Relaxed structures from a DFT study of the gas-phase oxidative addition Rh(hfac)(CO)2 + H2 → RhH2(hfac)(CO)2; hfac: hexafluoroacetylacetonate

They can include metastable forms and fragments. Learned potentials proposed many of the starting structures.

A free molecule (7 C, 6 F, 3 H, 4 O and 1 Rh atoms, singlet), relaxed in ωB97X-D3(BJ):
21
pbc="F F F"
Rh 0.691 0.722 1.714
C 0.042 1.623 3.202
O -0.333 2.211 4.097
C 0.792 -1.203 2.525
O 0.924 -2.219 2.994
H 0.789 2.153 1.128
H 2.075 1.081 2.264
O 1.593 0.009 -0.002
C 0.994 -0.281 -1.071
C -0.373 -0.291 -1.36
H -0.684 -0.57 -2.363
C -1.367 0.021 -0.412
O -1.234 0.363 0.78
C -2.851 -0.082 -0.848
F -3.488 1.07 -0.595
F -2.995 -0.356 -2.154
F -3.459 -1.059 -0.153
C 1.983 -0.699 -2.186
F 2.653 -1.801 -1.808
F 1.373 -0.969 -3.351
F 2.875 0.277 -2.404
